Relaxed surfaces of MgZn3Te4 (P-4m2)

Miller indices refer to the conventional cell with roughly a = 4.4 Å, c = 12.4 Å. A slab's termination, or an adsorbate's site, needn't be the most stable one. Unless it was free, the lattice is the bulk crystal's, which may come from another functional.

A (100) slab (3 Mg, 12 Te and 9 Zn atoms), relaxed in r2SCAN+rVV10 with the first 8 atoms held:
24
Lattice="4.3522 0 0 0 12.4054 0 0 0 25.2005" pbc="T T F"
Zn 2.176 3.205 11.512
Te 0 4.705 11.512
Zn 2.176 9.2 11.512
Te 0 10.704 11.512
Mg 0 0 13.688
Te 2.176 1.701 13.688
Zn 0 6.203 13.688
Te 2.176 7.7 13.688
Te 0 10.778 6.887
Te 0 4.806 7.024
Zn 2.176 3.612 7.745
Zn 2.176 9.628 7.68
Mg 0 12.306 9.201
Zn 0 6.151 9.277
Te 2.176 1.619 9.388
Te 2.176 7.671 9.372
Te 0 4.649 15.805
Zn 2.176 9.16 15.923
Te 0 10.705 15.893
Zn 2.176 3.127 15.954
Zn 0 6.619 17.463
Mg 0 0.456 17.578
Te 2.176 7.814 18.18
Te 2.176 1.89 18.257

A (114) slab (5 Mg, 20 Te and 15 Zn atoms), relaxed in r2SCAN+rVV10:
40
Lattice="6.1549 0 0 0 17.4764 0 0 0 23.27" pbc="T T F"
Te 4.69 6.514 6.912
Te 4.588 2.187 7.128
Te 4.475 11.181 7.092
Te 4.573 15.407 7.187
Mg 5.825 8.88 7.645
Zn 5.821 4.359 7.76
Zn 5.822 0.064 7.893
Zn 5.793 13.25 7.874
Mg 3.237 6.647 9.262
Zn 3.234 2.181 9.377
Te 1.691 4.349 9.366
Zn 3.223 11.09 9.397
Zn 3.208 15.37 9.429
Te 1.664 0.047 9.52
Te 1.671 8.936 9.483
Te 1.643 13.225 9.503
Te 4.698 2.186 11.615
Mg 0.126 4.47 11.635
Zn 0.105 8.904 11.619
Te 4.699 11.058 11.619
Zn 0.095 13.209 11.635
Zn 0.105 0.037 11.651
Te 4.698 6.755 11.655
Te 4.699 15.359 11.651
Te 1.664 8.893 13.75
Te 1.671 0.005 13.787
Zn 3.208 11.047 13.841
Te 1.643 13.192 13.767
Te 1.691 4.592 13.904
Zn 3.234 6.76 13.893
Zn 3.223 15.327 13.873
Mg 3.237 2.294 14.008
Zn 5.822 8.877 15.377
Zn 5.793 13.167 15.396
Zn 5.821 4.582 15.51
Mg 5.825 0.06 15.625
Te 4.588 6.754 16.142
Te 4.573 11.01 16.083
Te 4.475 15.237 16.178
Te 4.69 2.426 16.358

A (001) slab (2 Mg, 8 Te and 6 Zn atoms), relaxed in r2SCAN+rVV10 with the first 6 atoms held:
16
Lattice="6.1549 0 0 0 6.1549 0 0 0 26.7254" pbc="T T F"
Te 1.539 1.539 11.655
Te 4.616 4.616 11.655
Zn 3.077 0 13.155
Zn 0 3.077 13.155
Te 4.616 1.539 14.659
Te 1.539 4.616 14.659
Zn 3.077 0 8.483
Te 4.801 1.723 8.563
Te 1.354 4.431 8.563
Zn 0 0 10.129
Zn 3.077 3.077 10.129
Mg 0 0 16.371
Mg 3.077 3.077 16.371
Te 1.724 1.353 18.12
Zn 0 3.077 18.145
Te 4.43 4.802 18.12

A (113) slab (10 Mg, 40 Te and 30 Zn atoms), relaxed in r2SCAN+rVV10 with the first 30 atoms held:
80
Lattice="12.3099 0 0 3.0775 15.4638 0 0 0 26.664" pbc="T T F"
Te 4.616 2.856 11.203
Te 10.771 2.856 11.203
Zn 6.155 0.734 11.542
Zn 12.31 0.734 11.542
Te 7.694 14.073 11.879
Te 13.849 14.073 11.879
Mg 3.077 11.789 12.098
Mg 9.232 11.789 12.098
Te 7.694 9.506 12.316
Te 13.849 9.506 12.316
Zn 3.077 7.38 12.653
Zn 9.232 7.38 12.653
Te 1.539 5.259 12.992
Te 7.694 5.259 12.992
Zn 3.077 3.139 13.332
Zn 9.232 3.139 13.332
Te 1.539 1.018 13.672
Te 7.694 1.018 13.672
Zn 6.155 14.36 14.011
Zn 12.31 14.36 14.011
Te 4.616 12.235 14.348
Te 10.771 12.235 14.348
Mg 6.155 9.952 14.566
Mg 12.31 9.952 14.566
Te 4.616 7.668 14.785
Te 10.771 7.668 14.785
Zn 6.155 5.543 15.122
Zn 12.31 5.543 15.122
Te 4.616 3.421 15.461
Te 10.771 3.421 15.461
Te 7.345 13.255 7.181
Te 14.243 13.21 7.339
Te 13.595 8.814 7.907
Te 7.552 8.898 7.89
Mg 4.637 13.4 8.048
Zn 8.546 11.253 8.316
Zn 2.549 10.958 8.389
Te 1.337 4.703 8.542
Te 7.548 4.687 8.566
Zn 2.597 6.904 8.983
Zn 8.787 6.918 8.963
Te 7.42 0.418 9.23
Te 1.556 0.488 9.33
Mg 7.349 14.951 9.303
Mg 12.447 13.785 9.436
Zn 2.645 2.802 9.548
Zn 8.696 2.649 9.613
Te 10.751 11.495 9.765
Te 4.652 11.302 9.911
Zn 6.211 9.192 10.114
Zn 12.269 9.311 10.126
Te 4.633 7.086 10.55
Te 10.792 7.133 10.569
Zn 6.202 4.963 10.801
Zn 12.331 4.984 10.808
Zn 6.184 1.299 15.86
Zn 12.35 1.308 15.859
Te 7.714 14.637 16.107
Te 13.87 14.624 16.1
Zn 3.042 12.45 16.539
Zn 9.289 12.529 16.553
Te 7.729 10.424 16.752
Te 13.831 10.262 16.899
Zn 2.541 3.671 17.037
Zn 8.8 3.428 17.128
Mg 3.215 7.982 17.225
Te 7.708 5.749 17.34
Te 1.265 5.892 17.431
Mg 10.423 6.765 17.354
Zn 11.871 14.757 17.712
Zn 5.676 14.895 17.671
Te 7.515 1.5 18.129
Te 1.375 1.655 18.089
Zn 5.633 10.813 18.275
Zn 11.624 10.445 18.352
Mg 7.707 8.319 18.61
Te 4.377 12.969 18.748
Te 10.625 12.794 18.784
Te 5.01 8.558 19.321
Te 10.413 8.451 19.485
